Relaxed structures from a DFT study of an ordered monolayer of the alcohol C10H5F17O (R-OH → RO* + H*, R = 1H,1H,2H,2H-perfluorodecyl, H* on a surface anion) on bare Cu2O(111)

They can include metastable forms, forms that only their symmetry keeps from distorting, and reference structures, such as a clean host or a free molecule. Many lattices were held, and may come from another functional. Learned potentials proposed many of the starting structures, and made any amorphous part.

A slab (10 C, 16 Cu, 17 F, 5 H and 9 O atoms), relaxed in rev-vdW-DF2 with the first 12 atoms held:
57
Lattice="2.9912 -5.1809 0 2.9912 5.1809 0 0 0 42" pbc="T T F"
O 3.5 1.739 1
Cu 1.951 -2.578 1.627
Cu 3.378 0.077 1.687
Cu 2.124 2.662 1.716
O 3.496 -1.709 2.111
Cu 0.98 -0.497 2.224
O 2.842 -4.786 3.472
Cu 3.041 -1.505 3.914
Cu 1.334 1.229 4.211
Cu 4.325 1.218 4.158
Cu 2.772 3.872 4.253
O 2.842 2.11 4.836
O 2.769 -1.341 5.773
Cu 2.776 -3.052 6.522
Cu 1.288 -0.48 6.512
Cu 4.262 -0.485 6.508
Cu 2.802 2.096 6.685
O 2.776 -4.792 7.2
O 2.768 2.099 8.538
Cu 1.333 -2.172 9.023
Cu 4.194 -2.186 8.996
Cu 2.764 0.3 9.015
Cu 5.683 0.349 9.05
O 2.777 -1.353 9.816
O 5.504 0.274 10.973
H 5.075 -0.551 11.281
H 1.483 0.827 11.355
H 2.904 -2.381 11.673
C 0.536 0.729 11.911
C 3.059 -3.116 12.489
H 0.659 -0.035 12.692
F 2.266 2.949 12.792
H 2.105 -3.257 13.018
F 3.697 -0.233 13.364
C 4.075 -2.576 13.461
C 3.604 -1.296 14.237
F 1.438 1.642 14.384
F 2.289 -1.45 14.566
F 2.736 4.313 15.209
F 4.212 1.407 15.428
C 4.405 -0.965 15.545
C 3.972 0.358 16.272
F 4.237 -1.996 16.42
F 2.637 0.285 16.528
F 3.063 -4.428 17.363
F 1.432 -2.173 17.543
C 4.722 0.637 17.628
C 4.242 1.937 18.373
F 4.525 -0.422 18.465
F 2.912 1.817 18.652
F 3.324 -2.769 19.467
C 1.997 -2.951 19.72
F 1.595 -0.573 19.718
C 1.491 -1.682 20.487
F 4.838 1.167 20.564
F 3.198 3.353 20.875
F 2.261 -1.517 21.584

A slab (10 C, 16 Cu, 17 F, 5 H and 9 O atoms), relaxed in rev-vdW-DF2 with the first 12 atoms held:
57
Lattice="2.9912 -5.1809 0 2.9912 5.1809 0 0 0 42" pbc="T T F"
O 3.5 1.739 1
Cu 1.951 -2.578 1.627
Cu 3.378 0.077 1.687
Cu 2.124 2.662 1.716
O 3.496 -1.709 2.111
Cu 0.98 -0.497 2.224
O 2.842 -4.786 3.472
Cu 3.041 -1.505 3.914
Cu 1.334 1.229 4.211
Cu 4.325 1.218 4.158
Cu 2.772 3.872 4.253
O 2.842 2.11 4.836
O 2.762 -1.35 5.774
Cu 2.767 -3.061 6.537
Cu 1.278 -0.488 6.521
Cu 4.258 -0.493 6.52
Cu 2.788 2.081 6.68
O 2.772 -4.799 7.235
O 2.721 2.061 8.527
Cu 4.095 -2.283 8.915
Cu 2.641 0.244 8.92
Cu 1.288 -2.226 9.043
Cu 5.523 0.207 9.076
O 2.743 -1.379 9.798
H 4.088 -0.637 10.781
O 4.934 -0.107 10.909
H 3.312 3.586 11.493
H 1.435 0.654 11.581
C 2.782 4.455 11.922
C 0.773 0.335 12.407
H 5.117 -1.058 12.74
H 3.207 -3.968 12.771
F 2.483 -1.199 13.058
F 3.469 1.269 13.371
C 1.625 -0.216 13.532
C 2.497 0.865 14.257
F 0.819 -0.817 14.477
F 1.699 1.941 14.529
F 3.95 -0.693 15.31
F 2.093 -3.357 15.459
C 3.176 0.398 15.594
C 4.069 1.478 16.307
F 2.193 0.033 16.467
F 3.297 2.573 16.553
F 5.489 -0.08 17.424
F 3.597 -2.715 17.569
C 4.699 1.004 17.67
C 2.574 -3.083 18.398
F 3.689 0.639 18.513
F 1.792 -1.993 18.646
F 1.025 0.57 19.542
F 2.062 3.172 19.736
C 3.194 -3.546 19.761
C 4.035 -2.454 20.506
F 5.184 1.258 20.61
F 3.263 -1.405 20.864
F 1.562 2.169 21.623

A slab (10 C, 16 Cu, 17 F, 5 H and 9 O atoms), relaxed in rev-vdW-DF2 with the first 12 atoms held:
57
Lattice="2.9912 -5.1809 0 2.9912 5.1809 0 0 0 42" pbc="T T F"
O 3.5 1.739 1
Cu 1.951 -2.578 1.627
Cu 3.378 0.077 1.687
Cu 2.124 2.662 1.716
O 3.496 -1.709 2.111
Cu 0.98 -0.497 2.224
O 2.842 -4.786 3.472
Cu 3.041 -1.505 3.914
Cu 1.334 1.229 4.211
Cu 4.325 1.218 4.158
Cu 2.772 3.872 4.253
O 2.842 2.11 4.836
O 2.769 -1.343 5.773
Cu 2.783 -3.051 6.528
Cu 1.283 -0.478 6.504
Cu 4.259 -0.496 6.525
Cu 2.828 2.091 6.683
O 2.769 -4.792 7.208
O 2.836 2.073 8.533
Cu 3.067 -4.884 9.036
Cu 1.447 -2.263 8.973
Cu 4.259 -2.218 9.048
Cu 2.903 0.258 8.964
O 2.817 -1.37 9.842
H 1.354 -0.575 10.892
O 0.575 0.047 10.891
H 4.629 -0.558 11.403
C 5.56 -0.251 11.907
H 2.334 -3.286 12.057
H 2.927 4.096 12.526
C 5.37 1.022 12.732
F 2.997 1.313 12.729
H 3.232 -4.014 13.412
C 4.081 0.968 13.528
F 3.836 -0.313 13.977
F 1.421 -2.009 14.32
C 4.095 1.911 14.769
F 1.835 2.62 14.803
F 5.097 1.482 15.598
C 2.764 1.997 15.59
F 2.325 0.735 15.857
F 3.471 3.99 16.7
F 3.737 -1.363 16.873
C 2.889 2.78 16.95
C 4.507 -2.156 17.674
F 3.89 -3.363 17.835
F 3.698 2.061 17.781
F 5.228 -0.252 18.914
F 2.435 -0.463 18.996
C 4.617 -1.462 19.079
C 3.238 -1.23 19.792
F 2.391 2.944 19.901
F 2.636 -2.436 19.999
F 3.881 0.709 21.069
C 3.321 -0.514 21.181
F 2.06 -0.371 21.652
F 4.034 -1.246 22.063

A slab (16 Cu and 8 O atoms), relaxed in rev-vdW-DF2 with the first 12 atoms held:
24
Lattice="2.9912 -5.1809 0 2.9912 5.1809 0 0 0 42" pbc="T T F"
O 3.5 1.739 1
Cu 1.951 -2.578 1.627
Cu 3.378 0.077 1.687
Cu 2.124 2.662 1.716
O 3.496 -1.709 2.111
Cu 0.98 -0.497 2.224
O 2.842 -4.786 3.472
Cu 3.041 -1.505 3.914
Cu 1.334 1.229 4.211
Cu 4.325 1.218 4.158
Cu 2.772 3.872 4.253
O 2.842 2.11 4.836
O 2.768 -1.409 5.765
Cu 1.269 -0.528 6.43
Cu 4.287 -0.513 6.4
Cu 2.788 -3.125 6.503
Cu 2.825 1.836 6.696
O 5.777 0.33 7.191
O 2.838 1.328 8.521
Cu 2.683 4.141 8.518
Cu 2.914 -0.472 9.014
Cu 4.329 2.311 9.046
Cu 1.322 2.235 9.093
O 2.839 -2.131 9.766

A slab (20 C, 48 Cu, 34 F, 10 H and 26 O atoms), relaxed in rev-vdW-DF2 with the first 36 atoms held:
138
Lattice="-2.9912 15.5427 0 -5.9824 0 0 0 0 42" pbc="T T F"
O -2.482 1.739 1
O -5.474 6.92 1
O -2.482 12.101 1
Cu -1.04 2.603 1.627
Cu -4.031 7.784 1.627
Cu -7.022 12.965 1.627
Cu -2.604 0.077 1.687
Cu -3.858 2.662 1.716
Cu -5.595 5.258 1.687
Cu -6.849 7.843 1.716
Cu -2.604 10.439 1.687
Cu -3.858 13.024 1.716
O -5.477 3.472 2.111
O -2.486 8.653 2.111
O -5.477 13.834 2.111
Cu -2.011 4.684 2.224
Cu -5.002 9.865 2.224
Cu -7.993 15.046 2.224
O -0.15 0.395 3.472
O -3.141 5.576 3.472
O -6.132 10.757 3.472
Cu -5.933 3.676 3.914
Cu -2.941 8.857 3.914
Cu -5.933 14.038 3.914
Cu -4.649 1.229 4.211
Cu -1.657 1.218 4.158
Cu -4.649 6.399 4.158
Cu -1.658 6.41 4.211
Cu -7.64 11.579 4.158
Cu -4.649 11.591 4.211
Cu -3.211 3.872 4.253
Cu -6.202 9.053 4.253
Cu -3.211 14.234 4.253
O -3.14 2.11 4.836
O -6.132 7.291 4.836
O -3.14 12.472 4.836
O -6.311 3.871 5.761
O -3.223 9.016 5.772
O -6.159 14.186 5.768
Cu -6.218 2.123 6.409
Cu -4.647 15.053 6.444
Cu -4.825 4.725 6.51
Cu -1.819 4.723 6.509
Cu -3.256 7.307 6.524
Cu -7.712 9.864 6.517
Cu -4.702 9.882 6.512
Cu -6.176 12.475 6.532
Cu -7.629 15.07 6.487
Cu -3.377 2.211 6.691
Cu -6.204 7.285 6.684
Cu -3.163 12.44 6.685
O -0.16 0.396 7.129
O -3.326 5.577 7.234
O -6.209 10.73 7.219
O -3.673 2.328 8.549
O -6.244 7.299 8.537
O -3.157 12.468 8.54
Cu -0.912 1.037 8.75
Cu -7.557 13.432 8.761
Cu -3.346 0.535 8.943
Cu -4.685 13.478 8.859
Cu -4.674 8.172 9.029
Cu -1.823 8.21 9.027
Cu -3.236 10.668 9
Cu -6.393 5.53 9.081
Cu -3.223 5.704 9.086
Cu -6.189 10.624 9.07
Cu -5.273 3.059 9.191
Cu -2.111 3.119 9.195
O -6.148 14.358 9.487
O -3.264 9.031 9.832
O -6.669 3.956 10.004
O -2.905 5.583 10.994
O -6.164 10.459 10.992
H -6.899 12.993 11.051
H -2.176 4.956 11.22
H -5.277 10.444 11.405
H -2.147 10.753 11.409
H -4.825 5.901 11.644
H -3.398 8.013 11.778
F -7.611 15.25 11.811
C -7.171 11.006 11.888
C -6.997 12.514 12.042
F -3.366 12.965 12.026
C -3.812 5.908 12.076
F -1.102 0.166 12.467
C -3.451 7.293 12.62
H -6.082 12.755 12.607
H -3.752 5.126 12.846
H -7.1 10.473 12.848
C -8.173 13.141 12.751
F -5.724 7.886 12.982
C -7.988 14.669 12.987
H -2.468 7.268 13.117
F -1.336 2.861 13.182
F -4.303 10.112 13.253
F -4.908 1.882 13.448
C -3.258 15.448 13.517
C -4.487 7.772 13.606
F -6.962 14.814 13.891
F -8.381 12.541 13.98
C -5.863 1.262 14.203
F -1.152 5.371 14.215
C -4.167 9.161 14.247
C -1.076 2.261 14.385
F -3.926 14.683 14.428
F -4.647 6.869 14.644
F -2.863 9.185 14.64
F -5.673 11.687 14.709
F -2.185 1.579 14.785
F -2.916 4.319 15.055
F -5.431 3.735 15.348
C -1.617 4.666 15.292
F -6.323 9.071 15.299
F -5.351 0.988 15.441
C -0.761 3.373 15.453
C -5.053 9.534 15.5
C -5.148 11.066 15.811
F -3.89 11.533 16.043
F -2.126 6.811 16.178
F -5.604 13.727 16.314
C -1.596 5.619 16.534
F -4.519 8.894 16.578
F -0.98 2.859 16.698
F -7.349 11.19 16.691
F -6.312 5.818 16.962
C -6.055 11.46 17.027
F -8.142 13.748 17.036
C -5.918 12.99 17.417
F -2.33 5.103 17.54
F -3.444 0.32 17.865
C -7.222 13.596 18.032
F -5.725 10.711 18.116
F -4.9 13.108 18.319
C -7.036 14.993 18.711
F -7.713 12.739 18.976
F -8.256 15.478 19.036
F -6.298 14.892 19.835

A slab (20 C, 48 Cu, 34 F, 10 H and 26 O atoms), relaxed in rev-vdW-DF2 with the first 36 atoms held:
138
Lattice="8.9736 5.1809 0 0 10.3618 0 0 0 42" pbc="T T F"
O 0.509 6.92 1
O 6.491 6.92 1
O 3.5 12.101 1
Cu 1.951 7.784 1.627
Cu 7.934 7.784 1.627
Cu 4.942 12.965 1.627
Cu 2.124 2.662 1.716
Cu 0.387 5.258 1.687
Cu 6.369 5.258 1.687
Cu 5.116 7.843 1.716
Cu 3.378 10.439 1.687
Cu 8.107 13.024 1.716
O 0.505 3.472 2.111
O 3.496 8.653 2.111
O 6.487 13.834 2.111
Cu 3.972 4.684 2.224
Cu 0.98 9.865 2.224
Cu 6.963 9.865 2.224
O 2.842 5.576 3.472
O 8.824 5.576 3.472
O 5.833 10.757 3.472
Cu 0.05 3.676 3.914
Cu 6.032 3.676 3.914
Cu 3.041 8.857 3.914
Cu 1.334 1.229 4.211
Cu 1.334 6.399 4.158
Cu 4.325 6.41 4.211
Cu 7.316 6.399 4.158
Cu 4.325 11.579 4.158
Cu 7.316 11.591 4.211
Cu 2.772 3.872 4.253
Cu 5.763 9.053 4.253
Cu 8.754 14.234 4.253
O 2.842 2.11 4.836
O 5.833 7.291 4.836
O 8.824 12.472 4.836
O 5.764 3.8 5.78
O 8.719 8.955 5.776
O 2.79 9.07 5.765
Cu 4.255 4.704 6.416
Cu 7.267 4.633 6.54
Cu 1.241 4.676 6.455
Cu 8.742 7.244 6.544
Cu 2.791 7.344 6.483
Cu 1.292 9.88 6.537
Cu 4.287 9.885 6.535
Cu 7.255 9.851 6.531
Cu 5.791 12.456 6.553
Cu 2.812 2.057 6.693
Cu 5.822 7.142 6.678
Cu 8.809 12.44 6.675
O 2.742 5.589 7.092
O 8.752 5.518 7.28
O 5.776 10.732 7.286
O 5.834 6.997 8.527
O 8.838 12.406 8.518
O 2.778 2.006 8.558
Cu 3.088 4.942 8.849
Cu 1.457 8.132 8.845
Cu 8.902 10.568 8.844
Cu 7.402 7.941 8.897
Cu 7.2 13.214 8.937
Cu 4.319 7.976 8.952
Cu 2.858 10.571 9.004
Cu 1.291 2.979 9.104
Cu 5.708 5.23 9.098
Cu 8.782 5.334 9.136
Cu 6.088 10.525 9.113
Cu 4.31 2.837 9.191
O 2.915 8.88 9.676
O 8.723 8.944 9.715
O 5.808 3.585 9.892
H 7.521 9.659 10.775
O 6.688 10.211 10.948
H 8.336 13.511 11.022
O 8.75 5.195 11.08
H 1.852 8.851 11.412
H 8.103 5.809 11.487
H 5.412 8.63 11.493
F 0.771 6.427 11.756
C 8.695 14.253 11.752
C 5.793 9.582 11.901
F 3.362 6.596 12.018
H 4.941 10.271 12.004
C 1.126 8.736 12.242
F 8.603 8.654 12.578
H 7.963 14.314 12.567
F 6.992 7.139 12.663
C 1.199 7.31 12.729
F 4.249 4.088 13.097
C 2.639 6.862 13.149
H 1.426 9.404 13.063
C 7.488 8.288 13.29
C 6.443 9.387 13.269
F 1.797 4.685 13.625
H 6.921 10.319 13.61
F 0.359 7.12 13.822
F 3.25 7.905 13.808
H 5.651 9.123 13.989
C 2.685 5.608 14.083
F 5.068 5.875 14.126
F 1.126 1.916 14.151
C 4.096 4.917 14.169
F 8.443 5.619 14.211
C 7.94 7.889 14.737
F 5.048 12.323 14.705
C 0.006 1.54 14.829
F 6.53 13.973 14.777
F 2.315 5.996 15.342
F 8.495 8.999 15.315
F 6.821 7.545 15.448
C 5.465 13.412 15.422
C 4.291 4.089 15.487
F 2.496 10.563 15.52
F 3.14 3.406 15.752
F 0.812 9.143 15.818
F 7.756 11.678 15.926
C 0.403 1.091 16.283
C 1.428 10.257 16.317
F 4.545 4.958 16.511
F 5.959 10.551 16.524
F 3.484 8.36 16.693
C 6.755 11.602 16.832
C 5.944 12.936 16.84
F 0.951 2.147 16.95
F 8.242 5.878 16.929
F 6.746 13.898 17.376
F 4.86 12.757 17.649
C 1.981 9.911 17.745
F 1.754 7.536 17.821
C 2.701 8.516 17.802
F 2.87 10.88 18.11
F 7.284 11.396 18.055
F 0.953 9.898 18.641
C 3.624 8.312 19.048
F 4.724 9.09 18.967
F 4.014 7.019 19.09
F 2.956 8.607 20.186

A slab (10 C, 32 Cu, 17 F, 5 H and 17 O atoms), relaxed in rev-vdW-DF2 with the first 24 atoms held:
81
Lattice="0 10.3618 0 -5.9824 0 0 0 0 42" pbc="T T F"
O -2.482 1.739 1
O -5.474 6.92 1
Cu -1.04 2.603 1.627
Cu -4.031 7.784 1.627
Cu -2.604 0.077 1.687
Cu -3.858 2.662 1.716
Cu -5.595 5.258 1.687
Cu -0.867 7.843 1.716
O -5.477 3.472 2.111
O -2.486 8.653 2.111
Cu -2.011 4.684 2.224
Cu -5.002 9.865 2.224
O -0.15 0.395 3.472
O -3.141 5.576 3.472
Cu -5.933 3.676 3.914
Cu -2.941 8.857 3.914
Cu -4.649 1.229 4.211
Cu -1.657 1.218 4.158
Cu -4.649 6.399 4.158
Cu -1.658 6.41 4.211
Cu -3.211 3.872 4.253
Cu -0.219 9.053 4.253
O -3.14 2.11 4.836
O -0.149 7.291 4.836
O -0.319 3.862 5.759
O -3.191 9.007 5.765
Cu -0.237 2.108 6.402
Cu -1.68 9.869 6.448
Cu -4.814 4.716 6.506
Cu -1.807 4.717 6.509
Cu -3.241 7.296 6.525
Cu -4.661 9.89 6.493
Cu -3.383 2.218 6.69
Cu -0.231 7.275 6.683
O -0.187 0.384 7.145
O -3.315 5.562 7.24
O -3.701 2.346 8.543
O -0.265 7.326 8.536
Cu -0.971 1.096 8.721
Cu -4.652 8.261 8.786
Cu -1.8 8.316 8.882
Cu -3.404 0.554 8.952
Cu -0.502 5.555 9.044
Cu -5.306 3.087 9.149
Cu -3.334 5.708 9.097
Cu -2.16 3.158 9.21
O -3.258 9.199 9.528
O -0.711 3.978 9.961
O -3.417 5.633 11.033
H -5.368 6.143 11.253
H -3.884 8.237 11.257
H -2.575 5.504 11.516
F -4.73 0.069 11.848
C -4.455 6.228 11.861
F -0.501 8.175 12.086
C -4.141 7.687 12.183
F -1.279 0.451 12.418
H -4.577 5.609 12.761
C -5.327 8.356 12.837
F -1.641 3.152 12.859
H -3.284 7.774 12.871
C -5.145 9.891 13.032
F -5.158 2.34 13.235
C -0.438 0.319 13.487
F -1.637 5.756 13.591
C -0.109 1.751 14.04
F -4.154 10.074 13.965
C -1.353 2.702 14.117
F -5.575 7.792 14.079
F -3.322 4.668 14.542
F -1.082 9.981 14.468
F -2.425 2.01 14.595
C -2.061 5.142 14.746
F -5.813 4.384 14.904
C -1.113 3.943 15.053
F -5.578 1.624 15.301
F -2.744 7.331 15.367
C -2.136 6.231 15.869
F -1.302 3.565 16.349
F -0.901 6.565 16.296
F -2.86 5.778 16.912

A slab (10 C, 32 Cu, 17 F, 5 H and 17 O atoms), relaxed in rev-vdW-DF2 with the first 24 atoms held:
81
Lattice="0 10.3618 0 -5.9824 0 0 0 0 42" pbc="T T F"
O -2.482 1.739 1
O -5.474 6.92 1
Cu -1.04 2.603 1.627
Cu -4.031 7.784 1.627
Cu -2.604 0.077 1.687
Cu -3.858 2.662 1.716
Cu -5.595 5.258 1.687
Cu -0.867 7.843 1.716
O -5.477 3.472 2.111
O -2.486 8.653 2.111
Cu -2.011 4.684 2.224
Cu -5.002 9.865 2.224
O -0.15 0.395 3.472
O -3.141 5.576 3.472
Cu -5.933 3.676 3.914
Cu -2.941 8.857 3.914
Cu -4.649 1.229 4.211
Cu -1.657 1.218 4.158
Cu -4.649 6.399 4.158
Cu -1.658 6.41 4.211
Cu -3.211 3.872 4.253
Cu -0.219 9.053 4.253
O -3.14 2.11 4.836
O -0.149 7.291 4.836
O -0.3 3.824 5.753
O -3.143 9.041 5.784
Cu -3.214 7.287 6.424
Cu -0.217 2.122 6.536
Cu -4.801 4.689 6.487
Cu -1.795 4.695 6.451
Cu -4.625 9.909 6.517
Cu -1.647 9.892 6.529
Cu -3.169 2.099 6.685
Cu -0.036 7.389 6.695
O -3.298 5.556 7.144
O -0.141 0.39 7.254
O -3.226 2.155 8.539
O -5.829 7.501 8.559
Cu -4.83 3.083 8.782
Cu -2.572 6.225 8.768
Cu -1.692 3.143 8.917
Cu -3.037 0.375 9.041
Cu -0.122 5.715 8.997
Cu -0.107 0.402 9.113
Cu -4.225 8.252 9.158
Cu -1.399 8.315 9.201
O -0.23 4.001 9.582
O -2.838 9.156 9.958
O -0.137 0.208 11.045
H -5.255 2.688 11.072
H -1.034 0.226 11.442
H -4.145 0.399 11.482
F -3.589 4.782 11.499
C -5.091 0.712 11.948
C -5.193 2.227 12.076
F -2.816 2.39 12.226
H -0.123 2.526 12.613
F -1.827 6.713 12.587
C -4.003 4.39 12.747
C -4.009 2.825 12.791
H -5.198 0.195 12.912
F -5.284 4.829 12.939
F -3.958 7.18 13.013
C -2.822 6.609 13.514
F -2.46 9.421 13.493
C -3.096 5.085 13.81
F -1.897 4.435 13.865
F -3.978 2.427 14.119
F -0.473 8.642 14.097
F -1.178 1.319 14.457
C -1.766 8.811 14.506
C -2.398 7.404 14.797
F -3.706 4.986 15.029
F -1.479 6.664 15.485
F -5.569 0.356 15.631
C -0.896 0.675 15.619
F -3.502 7.589 15.58
C -1.784 9.761 15.754
F -3.058 10.185 15.966
F -1.152 1.506 16.647
F -1.35 9.069 16.848

A slab (10 C, 32 Cu, 17 F, 5 H and 17 O atoms), relaxed in rev-vdW-DF2 with the first 24 atoms held:
81
Lattice="0 10.3618 0 -5.9824 0 0 0 0 42" pbc="T T F"
O -2.482 1.739 1
O -5.474 6.92 1
Cu -1.04 2.603 1.627
Cu -4.031 7.784 1.627
Cu -2.604 0.077 1.687
Cu -3.858 2.662 1.716
Cu -5.595 5.258 1.687
Cu -0.867 7.843 1.716
O -5.477 3.472 2.111
O -2.486 8.653 2.111
Cu -2.011 4.684 2.224
Cu -5.002 9.865 2.224
O -0.15 0.395 3.472
O -3.141 5.576 3.472
Cu -5.933 3.676 3.914
Cu -2.941 8.857 3.914
Cu -4.649 1.229 4.211
Cu -1.657 1.218 4.158
Cu -4.649 6.399 4.158
Cu -1.658 6.41 4.211
Cu -3.211 3.872 4.253
Cu -0.219 9.053 4.253
O -3.14 2.11 4.836
O -0.149 7.291 4.836
O -0.306 3.881 5.761
O -3.192 8.99 5.768
Cu -0.229 2.126 6.398
Cu -1.682 9.865 6.442
Cu -4.797 4.725 6.514
Cu -1.799 4.717 6.528
Cu -4.657 9.886 6.484
Cu -3.234 7.286 6.553
Cu -3.342 2.211 6.69
Cu -0.227 7.275 6.682
O -0.183 0.393 7.116
O -3.3 5.555 7.281
O -3.615 2.34 8.545
O -0.279 7.33 8.534
Cu -0.92 1.079 8.724
Cu -1.824 8.339 8.797
Cu -4.684 8.26 8.864
Cu -3.38 0.546 8.965
Cu -5.225 3.078 9.137
Cu -3.508 5.535 9.134
Cu -0.434 5.553 9.05
Cu -2.075 3.154 9.217
O -3.266 9.191 9.539
O -0.619 3.97 9.963
O -3.643 5.385 11.073
H -2.693 7.841 11.07
H -4.542 5.522 11.439
H -1.667 5.511 11.525
F -0.915 9.889 11.505
C -2.603 5.869 11.977
C -2.66 7.388 12.079
F -0.281 7.489 12.268
H -3.57 7.719 12.602
F -5.177 1.466 12.662
C -1.421 9.532 12.729
C -1.472 7.967 12.804
F -2.699 10.007 12.835
F -1.349 1.952 12.912
H -2.739 5.373 12.949
F -5.864 4.184 13.407
C -0.26 1.39 13.512
C -0.561 10.234 13.826
F -5.354 9.574 13.95
F -1.475 7.592 14.139
F -3.942 3.469 14.252
F -4.657 6.478 14.418
C -5.274 3.628 14.512
C -5.913 2.22 14.798
F -1.232 10.16 15.015
F -1.091 2.414 15.493
F -5.04 1.509 15.568
C -4.554 5.901 15.644
C -5.448 4.623 15.711
F -0.759 5.042 15.74
F -3.263 5.601 15.874
F -4.97 6.785 16.571
F -5.155 3.976 16.877

A slab (32 Cu and 16 O atoms), relaxed in rev-vdW-DF2 with the first 24 atoms held:
48
Lattice="0 10.3618 0 -5.9824 0 0 0 0 42" pbc="T T F"
O -2.482 1.739 1
O -5.474 6.92 1
Cu -1.04 2.603 1.627
Cu -4.031 7.784 1.627
Cu -2.604 0.077 1.687
Cu -3.858 2.662 1.716
Cu -5.595 5.258 1.687
Cu -0.867 7.843 1.716
O -5.477 3.472 2.111
O -2.486 8.653 2.111
Cu -2.011 4.684 2.224
Cu -5.002 9.865 2.224
O -0.15 0.395 3.472
O -3.141 5.576 3.472
Cu -5.933 3.676 3.914
Cu -2.941 8.857 3.914
Cu -4.649 1.229 4.211
Cu -1.657 1.218 4.158
Cu -4.649 6.399 4.158
Cu -1.658 6.41 4.211
Cu -3.211 3.872 4.253
Cu -0.219 9.053 4.253
O -3.14 2.11 4.836
O -0.149 7.291 4.836
O -0.336 3.861 5.748
O -3.137 9.027 5.775
Cu -0.202 2.106 6.381
Cu -3.229 7.267 6.402
Cu -4.85 4.733 6.503
Cu -1.836 4.713 6.462
Cu -4.599 9.917 6.501
Cu -1.622 9.885 6.454
Cu -3.332 2.235 6.692
Cu -0.064 7.427 6.695
O -0.129 0.391 7.162
O -3.334 5.557 7.189
O -3.584 2.41 8.547
O -5.915 7.61 8.558
Cu -0.821 1.238 8.722
Cu -2.725 6.442 8.771
Cu -5.194 3.229 9.017
Cu -0.31 5.847 9.03
Cu -4.31 8.42 9.049
Cu -3.214 0.658 9.053
Cu -2.043 3.324 9.08
Cu -1.473 8.522 9.094
O -0.588 4.194 9.735
O -2.93 9.374 9.769
